Relaxed structures from a DFT study of F at the coincidence interface of Rh(111) with β-Si3N4(0001)

They can include metastable forms and reference structures, such as a clean host or a free molecule. Learned potentials proposed many of the starting structures, and made any amorphous part.

A periodic cell (FN96Rh124Si72), relaxed in r2SCAN with the first 67 atoms held:
293
Lattice="13.4368 0 0 -6.7184 11.6366 0 0 0 22.7301" pbc="T T T"
Rh 10.272 2.327 1.402
Rh 6.217 4.758 1.366
Rh -0.51 6.887 1.366
Rh 3.595 9.337 1.402
Rh -5.709 11.634 1.366
Rh -0.433 11.614 1.402
Rh -0.466 2.345 1.535
Rh 4.921 2.306 1.535
Rh 8.904 4.659 1.485
Rh 2.261 6.991 1.535
Rh -1.768 9.264 1.485
Rh 6.298 9.356 1.485
Rh 11.728 0.051 1.618
Rh 7.529 2.377 1.618
Rh 0.896 9.215 1.618
Rh 3.647 0.031 1.661
Rh 8.957 0.002 1.681
Rh 2.267 2.318 1.717
Rh -1.8 4.586 1.661
Rh 0.871 4.637 1.717
Rh 3.578 4.687 1.717
Rh -3.114 6.835 1.651
Rh 4.869 7.025 1.661
Rh 7.474 7.039 1.651
Rh -4.362 9.404 1.651
N 11.208 1.064 20.898
N 2.041 1.397 20.892
N 6.912 1.42 20.898
N 4.489 4.951 20.892
N 0.186 5.294 20.892
N 8.804 5.269 20.897
N -2.246 8.872 20.897
N 6.876 9.138 20.897
N 2.033 9.158 20.898
Si 5.164 1.6 20.961
Si -1.199 2.488 20.961
Si 9.484 3.67 20.998
Si -1.53 5.523 21.014
Si 5.545 6.323 21.014
Si 2.751 7.554 20.961
Si 5.152 9.348 20.998
Si -1.201 10.26 20.998
Si -4.018 11.432 21.014
N -2.229 3.908 21.07
N 4.496 7.736 21.07
N -2.269 11.634 21.07
N 2.239 3.881 22.198
N 8.957 0.002 22.286
Si 10.708 0.246 22.33
Si 7.87 1.396 22.33
Si 1.521 2.25 22.301
N -0.155 2.424 22.279
N 4.697 2.535 22.279
Si 4.01 4.075 22.301
Si 1.185 5.318 22.301
N 2.175 6.682 22.279
N -4.48 7.76 22.282
Si 1.574 10 22.33
N 9.006 2.753 22.417
Si 8.342 6.039 22.371
N 6.59 6.101 22.415
N -1.86 6.539 22.415
Si -2.683 8.087 22.371
Si 7.775 9.152 22.371
N 4.597 10.22 22.417
N -0.169 10.305 22.417
N -4.733 10.638 22.415
Rh 6.279 1.546 3.701
Rh 11.612 1.556 3.688
Rh 2.248 8.557 3.701
Rh 0.877 1.534 3.759
Rh 3.621 1.556 3.822
Rh 8.95 1.57 3.792
Rh -0.475 3.844 3.826
Rh 4.944 3.886 3.769
Rh 7.596 3.898 3.81
Rh 10.289 3.865 3.804
Rh -1.787 6.195 3.79
Rh 0.874 6.231 3.756
Rh 3.555 6.247 3.827
Rh 6.249 6.208 3.808
Rh 8.919 6.19 3.756
Rh -3.121 8.516 3.763
Rh -0.46 8.525 3.804
Rh 4.907 8.549 3.799
Rh 7.601 8.571 3.755
Rh -4.48 10.879 3.79
Rh -1.777 10.87 3.795
Rh 0.873 10.858 3.787
Rh 3.588 10.861 3.796
Rh 6.278 10.864 3.807
Rh 2.236 3.882 3.875
Rh 2.215 0.791 5.949
Rh 7.61 0.797 5.947
Rh 8.939 7.759 5.907
Rh 2.208 10.092 5.943
Rh 4.943 0.793 5.975
Rh 10.297 0.77 5.953
Rh 12.964 0.784 5.967
Rh 0.867 3.109 6.009
Rh 3.585 3.09 6.01
Rh 6.266 3.108 6
Rh 8.953 3.122 5.989
Rh 11.632 3.082 5.985
Rh -0.438 5.442 5.951
Rh 4.915 5.425 5.97
Rh 7.588 5.443 5.998
Rh 10.283 5.439 5.966
Rh 2.247 5.453 6.011
Rh -1.791 7.755 5.963
Rh 0.893 7.773 5.979
Rh 3.554 7.781 5.989
Rh 6.263 7.759 5.991
Rh -3.14 10.084 5.96
Rh -0.471 10.091 5.987
Rh 4.919 10.076 5.984
Rh 7.604 10.092 5.974
Rh 0.86 0.017 8.121
Rh 3.543 0.029 8.088
Rh 8.935 0.011 8.118
Rh 6.256 0.053 8.145
Rh 10.326 2.313 8.149
Rh -1.762 4.667 8.094
Rh 4.916 6.943 8.149
Rh -3.193 7.006 8.136
Rh -0.442 6.996 8.132
Rh -4.497 9.267 8.136
Rh 3.518 9.307 8.141
Rh 2.217 2.327 8.163
Rh 7.632 2.382 8.185
Rh 0.893 4.668 8.158
Rh 3.592 4.653 8.165
Rh 6.266 4.683 8.19
Rh 8.979 4.68 8.188
Rh 7.603 6.983 8.225
Rh -1.84 9.332 8.173
Rh 0.821 9.321 8.19
Rh 6.246 9.267 8.185
Rh 4.928 11.6 8.163
Rh -0.437 2.327 8.264
Rh 4.91 2.349 8.267
Rh 2.213 6.973 8.267
Rh -1.83 6.273 10.19
Rh -4.524 10.815 10.186
Rh 8.987 1.554 10.318
Rh 10.47 3.84 10.297
Rh 2.229 3.879 10.293
Rh 4.766 8.466 10.251
Rh 0.842 10.907 10.321
Rh 3.524 10.855 10.3
Rh -1.856 11.022 10.287
Rh 11.627 1.42 10.354
Rh 6.378 1.63 10.362
Rh 4.942 3.937 10.404
Rh 7.702 3.885 10.386
Rh 9.057 6.181 10.422
Rh -0.517 8.581 10.443
Rh 2.102 8.627 10.361
Rh 7.628 8.586 10.413
Rh 6.217 10.813 10.39
Rh 0.915 1.473 10.518
Rh 3.533 1.697 10.514
Rh -0.299 3.825 10.508
Rh 3.438 6.12 10.479
Rh 0.784 6.215 10.493
Rh -3.154 8.566 10.466
F 6.523 6.389 11.146
N 4.557 4.989 12.237
N 2.088 1.36 12.277
Si 9.309 3.703 12.324
N 0.155 5.266 12.273
N 8.647 5.288 12.278
Si -1.566 5.545 12.315
N 4.608 7.809 12.326
N -2.162 8.71 12.286
N 7.002 9.164 12.311
Si 5.319 9.466 12.307
Si -1.124 10.086 12.322
Si -4.022 11.358 12.318
N 11.265 1.197 12.387
N 6.785 1.339 12.384
Si 5.093 1.529 12.366
Si -1.176 2.573 12.367
N 11.086 3.94 12.38
Si 5.566 6.353 12.419
Si 2.831 7.494 12.352
N 2.154 9.05 12.387
N -2.238 11.482 12.38
N 2.267 3.88 13.564
Si 3.998 4.094 13.647
N 2.259 11.628 13.611
Si 10.722 0.226 13.666
Si 7.893 1.377 13.671
Si 1.579 2.28 13.673
N 8.883 2.827 13.747
Si 1.21 5.263 13.669
Si 8.258 6.157 13.717
N -4.45 7.74 13.685
Si -2.718 7.915 13.715
Si 7.963 9.15 13.724
Si 1.591 10.002 13.672
N -0.16 10.146 13.75
N 4.757 10.272 13.732
N -0.155 2.513 13.769
N 4.652 2.471 13.754
N -2.015 6.339 13.783
N 6.53 6.344 13.818
N 2.275 6.649 13.763
N -4.479 10.568 13.785
N 2.022 1.417 15.147
N 4.502 4.903 15.141
N 0.239 5.302 15.145
N -2.219 11.633 15.148
N 11.216 1.03 15.16
N 6.946 1.412 15.163
Si 5.205 1.61 15.178
Si -1.186 2.446 15.181
Si 9.445 3.676 15.175
N 11.202 3.86 15.153
N 8.736 5.286 15.169
Si -1.515 5.467 15.193
Si 5.519 6.338 15.222
Si 2.735 7.565 15.181
N 4.486 7.759 15.153
N -2.215 8.781 15.162
N 2.033 9.169 15.166
N 6.956 9.176 15.171
Si 5.209 9.373 15.168
Si -1.179 10.204 15.173
Si -3.971 11.447 15.192
Si 10.714 0.186 16.592
Si 7.926 1.41 16.596
Si 1.539 2.265 16.592
N -0.212 2.437 16.62
N 4.723 2.463 16.614
N 8.951 2.843 16.625
N 2.248 3.875 16.573
Si 3.997 4.065 16.586
Si 1.209 5.295 16.592
Si 8.261 6.143 16.612
N -1.994 6.336 16.63
N 2.235 6.724 16.619
N -4.468 7.753 16.61
Si -2.719 7.943 16.606
Si 7.929 9.173 16.613
Si 1.541 10.024 16.596
N -0.212 10.196 16.623
N 4.725 10.22 16.617
N -4.482 10.607 16.634
N 2.249 11.632 16.587
N 6.506 6.317 16.65
N 11.218 1.022 18.041
N 2.007 1.408 18.04
N 6.948 1.437 18.043
N 4.502 4.905 18.036
N 0.225 5.318 18.037
N -2.216 8.786 18.048
N 2.006 9.169 18.045
Si 5.194 1.607 18.059
Si -1.196 2.457 18.06
Si 9.457 3.683 18.074
N -2.234 3.878 18.085
N 8.731 5.285 18.054
Si -1.527 5.49 18.085
Si 5.527 6.336 18.094
Si 2.736 7.566 18.061
N 4.486 7.754 18.087
N 6.943 9.194 18.052
Si 5.191 9.365 18.071
Si -1.194 10.219 18.071
Si -3.985 11.441 18.086
N -2.236 11.634 18.084
N 8.96 0 19.507
Si 10.709 0.183 19.479
Si 7.927 1.423 19.481
Si 1.526 2.267 19.475
N -0.224 2.45 19.494
N 4.711 2.458 19.491
N 8.965 2.842 19.524
N 2.241 3.879 19.489
Si 3.994 4.065 19.474
Si 1.203 5.304 19.476
Si 8.262 6.144 19.494
N 6.511 6.316 19.537
N -2.004 6.356 19.53
N 2.237 6.727 19.494
N -4.476 7.758 19.514
Si -2.729 7.959 19.492
Si 7.912 9.171 19.495
Si 1.525 10.031 19.479
N -0.222 10.219 19.524
N 4.701 10.211 19.521
N -4.499 10.599 19.533

A periodic cell (FN96Rh124Si72), relaxed in r2SCAN with the first 67 atoms held:
293
Lattice="13.4368 0 0 -6.7184 11.6366 0 0 0 22.7301" pbc="T T T"
Rh 10.272 2.327 1.402
Rh 6.217 4.758 1.366
Rh -0.51 6.887 1.366
Rh 3.595 9.337 1.402
Rh -5.709 11.634 1.366
Rh -0.433 11.614 1.402
Rh -0.466 2.345 1.535
Rh 4.921 2.306 1.535
Rh 8.904 4.659 1.485
Rh 2.261 6.991 1.535
Rh -1.768 9.264 1.485
Rh 6.298 9.356 1.485
Rh 11.728 0.051 1.618
Rh 7.529 2.377 1.618
Rh 0.896 9.215 1.618
Rh 3.647 0.031 1.661
Rh 8.957 0.002 1.681
Rh 2.267 2.318 1.717
Rh -1.8 4.586 1.661
Rh 0.871 4.637 1.717
Rh 3.578 4.687 1.717
Rh -3.114 6.835 1.651
Rh 4.869 7.025 1.661
Rh 7.474 7.039 1.651
Rh -4.362 9.404 1.651
N 11.208 1.064 20.898
N 2.041 1.397 20.892
N 6.912 1.42 20.898
N 4.489 4.951 20.892
N 0.186 5.294 20.892
N 8.804 5.269 20.897
N -2.246 8.872 20.897
N 6.876 9.138 20.897
N 2.033 9.158 20.898
Si 5.164 1.6 20.961
Si -1.199 2.488 20.961
Si 9.484 3.67 20.998
Si -1.53 5.523 21.014
Si 5.545 6.323 21.014
Si 2.751 7.554 20.961
Si 5.152 9.348 20.998
Si -1.201 10.26 20.998
Si -4.018 11.432 21.014
N -2.229 3.908 21.07
N 4.496 7.736 21.07
N -2.269 11.634 21.07
N 2.239 3.881 22.198
N 8.957 0.002 22.286
Si 10.708 0.246 22.33
Si 7.87 1.396 22.33
Si 1.521 2.25 22.301
N -0.155 2.424 22.279
N 4.697 2.535 22.279
Si 4.01 4.075 22.301
Si 1.185 5.318 22.301
N 2.175 6.682 22.279
N -4.48 7.76 22.282
Si 1.574 10 22.33
N 9.006 2.753 22.417
Si 8.342 6.039 22.371
N 6.59 6.101 22.415
N -1.86 6.539 22.415
Si -2.683 8.087 22.371
Si 7.775 9.152 22.371
N 4.597 10.22 22.417
N -0.169 10.305 22.417
N -4.733 10.638 22.415
Rh 6.298 1.528 3.692
Rh 11.63 1.546 3.688
Rh 8.941 6.177 3.742
Rh -3.09 8.518 3.744
Rh 2.26 8.553 3.689
Rh 7.619 8.566 3.746
Rh 0.894 1.526 3.764
Rh 3.64 1.549 3.825
Rh 8.971 1.558 3.796
Rh -0.453 3.831 3.832
Rh 4.964 3.877 3.753
Rh 7.613 3.877 3.82
Rh 10.316 3.853 3.802
Rh -1.77 6.186 3.785
Rh 0.894 6.219 3.758
Rh 3.57 6.241 3.828
Rh 6.264 6.199 3.792
Rh -0.439 8.512 3.799
Rh 4.921 8.545 3.798
Rh -4.464 10.874 3.79
Rh -1.76 10.864 3.795
Rh 0.898 10.85 3.796
Rh 3.607 10.852 3.799
Rh 6.294 10.862 3.808
Rh 2.256 3.87 3.879
Rh 2.248 0.78 5.948
Rh 4.941 5.405 5.946
Rh -4.461 7.749 5.87
Rh -0.435 0.77 5.982
Rh 4.976 0.78 5.982
Rh 7.647 0.782 5.954
Rh 10.334 0.756 5.953
Rh -1.766 3.065 5.991
Rh 0.905 3.091 6.022
Rh 3.611 3.067 6.018
Rh 6.305 3.086 5.981
Rh 8.997 3.106 5.991
Rh -3.118 5.423 5.96
Rh -0.407 5.429 5.954
Rh 2.27 5.436 6.01
Rh 7.633 5.427 5.955
Rh -1.767 7.744 5.956
Rh 0.92 7.759 5.968
Rh 3.582 7.766 5.988
Rh 6.293 7.758 5.961
Rh -5.8 10.087 5.966
Rh -3.111 10.069 5.955
Rh -0.442 10.077 5.977
Rh 2.243 10.075 5.956
Rh 4.951 10.069 5.994
Rh 0.909 0.002 8.145
Rh 3.579 0.026 8.095
Rh 10.382 2.302 8.15
Rh 6.31 4.634 8.122
Rh -1.723 4.654 8.098
Rh 4.937 6.934 8.094
Rh -3.154 6.998 8.124
Rh -0.411 6.985 8.128
Rh 7.673 6.994 8.123
Rh -4.453 9.245 8.113
Rh 2.281 11.627 8.132
Rh 6.31 0.033 8.152
Rh 2.294 2.282 8.238
Rh 4.989 2.332 8.223
Rh 7.703 2.366 8.2
Rh 0.928 4.65 8.166
Rh 3.618 4.623 8.154
Rh 9.025 4.666 8.172
Rh -1.8 9.328 8.179
Rh 0.871 9.301 8.164
Rh 3.574 9.278 8.154
Rh 6.293 9.262 8.179
Rh 4.982 11.575 8.201
Rh -0.392 2.314 8.276
Rh 2.25 6.954 8.264
Rh 6.366 6.197 10.183
Rh -1.811 6.264 10.174
Rh -4.48 10.776 10.155
Rh 9.106 1.532 10.338
Rh 6.53 1.551 10.332
Rh 2.241 3.847 10.268
Rh 10.506 3.841 10.294
Rh 4.827 8.38 10.291
Rh 2.139 8.589 10.349
Rh 3.621 10.787 10.342
Rh 0.912 10.867 10.297
Rh -1.813 11.055 10.257
Rh 11.701 1.398 10.373
Rh 7.729 3.887 10.437
Rh 5.063 4.014 10.405
Rh -0.485 8.568 10.408
Rh 1.057 1.451 10.475
Rh 3.455 6.075 10.531
Rh 0.809 6.198 10.489
Rh 9.013 6.206 10.456
Rh -3.136 8.546 10.462
Rh 7.611 8.482 10.477
Rh 6.319 10.765 10.465
Rh -0.265 3.784 10.551
F 4.031 2.279 11.399
Si 9.281 3.712 12.327
N 4.482 4.978 12.266
N 0.117 5.262 12.27
N 8.615 5.299 12.282
Si -1.604 5.575 12.316
Si 5.571 6.344 12.31
N -2.243 8.758 12.305
N 6.942 9.315 12.271
Si 5.219 9.503 12.319
Si -1.223 10.131 12.309
Si -4.113 11.411 12.302
N -2.32 11.566 12.31
N 11.187 1.234 12.387
N 1.801 1.277 12.36
N 6.69 1.484 12.382
Si -1.246 2.611 12.398
N 11.04 3.974 12.388
Si 2.804 7.498 12.367
N 4.577 7.831 12.379
N 2.11 9.055 12.382
Si 5.017 1.542 12.486
N 8.9 0.021 13.588
N 2.2 3.86 13.584
Si 10.651 0.261 13.673
Si 7.82 1.417 13.669
Si 1.465 2.262 13.698
Si 3.925 4.092 13.689
Si 1.164 5.258 13.673
Si 8.197 6.178 13.71
N 8.916 7.766 13.666
Si -2.783 7.945 13.719
Si 7.916 9.198 13.705
Si 1.526 10.02 13.653
N -0.229 10.19 13.724
N 4.587 2.479 13.849
N -0.248 2.564 13.805
N 8.838 2.847 13.751
N -2.059 6.371 13.782
N 6.48 6.351 13.78
N 2.233 6.648 13.765
N 4.691 10.309 13.75
N -4.476 10.567 13.781
N 0.194 5.32 15.149
N 4.441 7.782 15.149
N 1.975 9.184 15.148
N 4.461 0.012 15.164
N 11.152 1.057 15.171
N 1.956 1.414 15.165
N 6.904 1.431 15.178
Si 5.163 1.623 15.236
Si -1.254 2.477 15.208
Si 9.394 3.701 15.178
N 11.143 3.893 15.17
N 4.451 4.923 15.156
N 8.688 5.309 15.159
Si -1.559 5.493 15.194
Si 5.475 6.355 15.193
Si 2.69 7.579 15.176
N -2.257 8.795 15.168
N 6.914 9.206 15.156
Si 5.163 9.395 15.171
Si -1.225 10.218 15.172
Si -4.011 11.459 15.19
N 8.933 0.004 16.588
Si 10.678 0.199 16.602
Si 7.897 1.421 16.6
Si 1.498 2.273 16.602
N -0.253 2.454 16.631
N 8.913 2.859 16.627
N 2.212 3.885 16.582
Si 3.961 4.081 16.604
Si 1.174 5.306 16.591
Si 8.222 6.159 16.605
N 6.468 6.335 16.63
N -2.026 6.352 16.639
N 2.201 6.737 16.616
N 8.935 7.766 16.603
Si -2.752 7.957 16.612
Si 7.896 9.186 16.602
Si 1.505 10.034 16.59
N -0.246 10.206 16.617
N 4.694 10.235 16.625
N -4.509 10.612 16.634
N 4.69 2.48 16.658
N 11.192 1.032 18.049
N 1.982 1.412 18.043
N 4.479 4.919 18.046
N 0.203 5.328 18.042
N 8.704 5.296 18.046
N 1.984 9.177 18.037
N 6.922 9.202 18.049
N 4.462 0.004 18.092
N 6.928 1.44 18.052
Si 5.175 1.613 18.081
Si -1.222 2.467 18.072
Si 9.432 3.694 18.073
N 11.178 3.888 18.093
Si -1.549 5.499 18.087
Si 5.506 6.347 18.087
Si 2.715 7.574 18.057
N 4.465 7.765 18.085
N -2.239 8.795 18.053
Si 5.171 9.373 18.072
Si -1.215 10.226 18.073
Si -4.007 11.446 18.084
N 8.951 0.001 19.51
Si 10.698 0.185 19.483
Si 7.92 1.425 19.48
Si 1.516 2.271 19.479
N -0.234 2.455 19.496
N 4.699 2.465 19.506
N 8.953 2.847 19.524
N 2.23 3.883 19.491
Si 3.983 4.071 19.48
Si 1.193 5.309 19.473
Si 8.25 6.148 19.493
N 6.5 6.322 19.531
N -2.015 6.361 19.537
N 2.227 6.733 19.492
N 8.95 7.761 19.514
Si -2.74 7.962 19.495
Si 7.902 9.174 19.489
Si 1.516 10.032 19.478
N -0.232 10.221 19.521
N 4.692 10.214 19.526
N -4.51 10.602 19.533

A periodic cell (FN96Rh125Si72), relaxed in r2SCAN with the first 67 atoms held:
294
Lattice="13.4368 0 0 -6.7184 11.6366 0 0 0 22.7301" pbc="T T T"
Rh 10.272 2.327 1.402
Rh 6.217 4.758 1.366
Rh -0.51 6.887 1.366
Rh 3.595 9.337 1.402
Rh -5.709 11.634 1.366
Rh -0.433 11.614 1.402
Rh -0.466 2.345 1.535
Rh 4.921 2.306 1.535
Rh 8.904 4.659 1.485
Rh 2.261 6.991 1.535
Rh -1.768 9.264 1.485
Rh 6.298 9.356 1.485
Rh 11.728 0.051 1.618
Rh 7.529 2.377 1.618
Rh 0.896 9.215 1.618
Rh 3.647 0.031 1.661
Rh 8.957 0.002 1.681
Rh 2.267 2.318 1.717
Rh -1.8 4.586 1.661
Rh 0.871 4.637 1.717
Rh 3.578 4.687 1.717
Rh -3.114 6.835 1.651
Rh 4.869 7.025 1.661
Rh 7.474 7.039 1.651
Rh -4.362 9.404 1.651
N 11.208 1.064 20.898
N 2.041 1.397 20.892
N 6.912 1.42 20.898
N 4.489 4.951 20.892
N 0.186 5.294 20.892
N 8.804 5.269 20.897
N -2.246 8.872 20.897
N 6.876 9.138 20.897
N 2.033 9.158 20.898
Si 5.164 1.6 20.961
Si -1.199 2.488 20.961
Si 9.484 3.67 20.998
Si -1.53 5.523 21.014
Si 5.545 6.323 21.014
Si 2.751 7.554 20.961
Si 5.152 9.348 20.998
Si -1.201 10.26 20.998
Si -4.018 11.432 21.014
N -2.229 3.908 21.07
N 4.496 7.736 21.07
N -2.269 11.634 21.07
N 2.239 3.881 22.198
N 8.957 0.002 22.286
Si 10.708 0.246 22.33
Si 7.87 1.396 22.33
Si 1.521 2.25 22.301
N -0.155 2.424 22.279
N 4.697 2.535 22.279
Si 4.01 4.075 22.301
Si 1.185 5.318 22.301
N 2.175 6.682 22.279
N -4.48 7.76 22.282
Si 1.574 10 22.33
N 9.006 2.753 22.417
Si 8.342 6.039 22.371
N 6.59 6.101 22.415
N -1.86 6.539 22.415
Si -2.683 8.087 22.371
Si 7.775 9.152 22.371
N 4.597 10.22 22.417
N -0.169 10.305 22.417
N -4.733 10.638 22.415
Rh 6.275 1.524 3.684
Rh 11.609 1.546 3.69
Rh 8.917 6.182 3.747
Rh 2.238 8.552 3.691
Rh 7.598 8.569 3.749
Rh 0.872 1.526 3.76
Rh 3.617 1.546 3.824
Rh 8.945 1.556 3.79
Rh -0.48 3.835 3.827
Rh 4.935 3.875 3.758
Rh 7.589 3.888 3.793
Rh 10.289 3.853 3.798
Rh -1.785 6.19 3.784
Rh 0.87 6.22 3.764
Rh 3.541 6.246 3.818
Rh 6.24 6.202 3.792
Rh -3.113 8.512 3.751
Rh -0.461 8.512 3.808
Rh 4.896 8.547 3.797
Rh 0.87 10.84 3.786
Rh -4.484 10.871 3.794
Rh -1.784 10.858 3.802
Rh 3.582 10.853 3.804
Rh 6.271 10.859 3.813
Rh 2.226 3.873 3.874
Rh 2.202 0.781 5.95
Rh 7.601 0.765 5.931
Rh 6.252 3.077 5.948
Rh 4.899 5.407 5.941
Rh 10.282 5.422 5.947
Rh 8.939 7.748 5.884
Rh 4.929 0.773 5.979
Rh 10.292 0.754 5.955
Rh 12.953 0.772 5.981
Rh 0.852 3.096 6.017
Rh 3.568 3.075 6.006
Rh 8.949 3.103 5.968
Rh 11.62 3.066 5.991
Rh -0.452 5.425 5.961
Rh 2.23 5.439 6.011
Rh 7.587 5.423 5.953
Rh -1.803 7.737 5.97
Rh 0.883 7.757 5.991
Rh 3.542 7.765 5.984
Rh 6.254 7.761 5.957
Rh -3.152 10.067 5.965
Rh -0.477 10.068 5.992
Rh 2.204 10.068 5.952
Rh 4.913 10.067 5.999
Rh 7.599 10.085 5.974
Rh 0.849 0 8.134
Rh 3.524 0.014 8.092
Rh 6.241 0.01 8.134
Rh 7.615 2.313 8.102
Rh -1.794 4.64 8.116
Rh 6.242 4.624 8.089
Rh 4.893 6.94 8.089
Rh -3.195 6.981 8.127
Rh -0.46 6.982 8.15
Rh 7.639 6.995 8.132
Rh -4.498 9.251 8.139
Rh 2.211 11.604 8.118
Rh 2.2 2.313 8.166
Rh 10.306 2.287 8.164
Rh 3.561 4.638 8.152
Rh 0.871 4.655 8.168
Rh 8.964 4.654 8.158
Rh -1.849 9.309 8.184
Rh 0.807 9.299 8.22
Rh 3.519 9.27 8.161
Rh 6.246 9.259 8.186
Rh 4.918 11.568 8.205
Rh -0.462 2.306 8.272
Rh 4.893 2.326 8.251
Rh 2.201 6.955 8.278
Rh 7.583 3.855 10.199
Rh -1.862 6.224 10.188
Rh 6.317 6.184 10.166
Rh -4.545 10.798 10.188
Rh 8.943 1.509 10.267
Rh 6.336 1.586 10.33
Rh 2.198 3.867 10.297
Rh 4.794 8.394 10.3
Rh 3.518 10.793 10.329
Rh -1.885 11.001 10.279
Rh 11.579 1.397 10.367
Rh 10.354 3.797 10.366
Rh 4.916 3.949 10.447
Rh 2.08 8.577 10.382
Rh 6.232 10.775 10.448
Rh 0.808 10.873 10.371
Rh 0.902 1.466 10.505
Rh 3.515 1.693 10.51
Rh -0.36 3.824 10.511
Rh 3.442 6.093 10.528
Rh 0.776 6.189 10.509
Rh 8.95 6.178 10.484
Rh -3.183 8.544 10.473
Rh -0.568 8.536 10.503
Rh 7.578 8.489 10.477
N 2.086 1.384 12.262
F 7.35 3.789 12.273
N 4.517 5.014 12.259
N 0.127 5.268 12.283
Si -1.615 5.539 12.34
Si 5.657 6.346 12.321
N -2.108 8.713 12.265
N 6.997 9.276 12.301
Si 5.288 9.477 12.338
Si -1.088 10.119 12.326
Si -4.015 11.388 12.308
N 6.823 1.213 12.366
N 11.304 1.169 12.389
Si 5.133 1.525 12.358
Si -1.208 2.588 12.385
Si 9.167 3.838 12.403
N 11.047 3.932 12.398
N 9.005 5.55 12.408
Si 2.868 7.503 12.38
N 4.635 7.819 12.385
N 2.195 9.069 12.392
N -2.233 11.488 12.372
N 2.267 3.889 13.571
N 2.282 11.631 13.632
Si 10.735 0.24 13.687
Si 7.926 1.381 13.676
Si 1.574 2.294 13.67
N 4.688 2.477 13.738
Si 4 4.094 13.653
Si 1.206 5.273 13.67
N -4.425 7.864 13.744
Si -2.686 7.957 13.722
Si 7.965 9.234 13.735
Si 1.611 10.009 13.685
N -0.156 2.527 13.77
N 8.968 2.804 13.788
Si 8.327 6.273 13.766
N -1.979 6.383 13.806
N 6.582 6.364 13.784
N 2.274 6.661 13.771
N -0.14 10.147 13.764
N 4.754 10.285 13.76
N -4.476 10.635 13.786
N 2.036 1.443 15.149
N 4.522 4.91 15.133
N 4.519 0.015 15.151
N 11.238 1.046 15.174
N 6.966 1.425 15.161
Si 5.228 1.625 15.174
Si -1.172 2.467 15.192
Si 9.475 3.694 15.192
N -2.208 3.889 15.172
N 0.254 5.314 15.154
N 8.769 5.32 15.191
Si -1.494 5.496 15.206
Si 5.548 6.344 15.186
Si 2.749 7.57 15.19
N 4.501 7.764 15.154
N -2.192 8.81 15.177
N 2.05 9.177 15.177
N 6.958 9.215 15.175
Si 5.211 9.382 15.185
Si -1.159 10.223 15.185
Si -3.952 11.48 15.198
N 8.98 0.01 16.594
Si 10.726 0.2 16.6
Si 7.942 1.427 16.598
Si 1.553 2.283 16.597
N -0.197 2.453 16.63
N 4.738 2.476 16.61
N 8.964 2.86 16.637
N 2.266 3.89 16.579
Si 4.014 4.079 16.583
Si 1.223 5.304 16.597
Si 8.272 6.157 16.627
N 6.516 6.329 16.639
N -1.978 6.359 16.642
N 2.248 6.732 16.626
N -4.46 7.771 16.626
Si -2.71 7.963 16.611
Si 7.939 9.191 16.614
Si 1.557 10.037 16.604
N -0.195 10.214 16.636
N 4.725 10.228 16.63
N -4.469 10.624 16.631
N 11.228 1.032 18.049
N 2.018 1.418 18.042
N 6.956 1.447 18.042
N 4.513 4.913 18.036
N 0.234 5.324 18.04
N 4.491 0.008 18.086
Si 5.203 1.617 18.056
Si -1.187 2.468 18.065
Si 9.465 3.694 18.084
N -2.226 3.889 18.094
N 8.737 5.295 18.066
Si -1.518 5.501 18.089
Si 5.536 6.345 18.085
Si 2.745 7.574 18.066
N 4.494 7.763 18.09
N -2.21 8.8 18.056
N 2.014 9.177 18.051
N 6.948 9.207 18.052
Si 5.197 9.372 18.076
Si -1.185 10.23 18.077
Si -3.976 11.451 18.088
N 8.963 0.004 19.51
Si 10.712 0.187 19.479
Si 7.93 1.427 19.481
Si 1.531 2.273 19.477
N -0.218 2.455 19.5
N 4.716 2.463 19.49
N 8.969 2.845 19.528
N 2.247 3.884 19.491
Si 4 4.069 19.471
Si 1.208 5.307 19.478
Si 8.262 6.151 19.499
N 6.513 6.323 19.537
N -2 6.363 19.535
N 2.241 6.73 19.495
N -4.474 7.764 19.521
Si -2.726 7.964 19.492
Si 7.915 9.176 19.496
Si 1.529 10.036 19.482
N -0.218 10.225 19.53
N 4.703 10.215 19.525
N -4.496 10.604 19.532
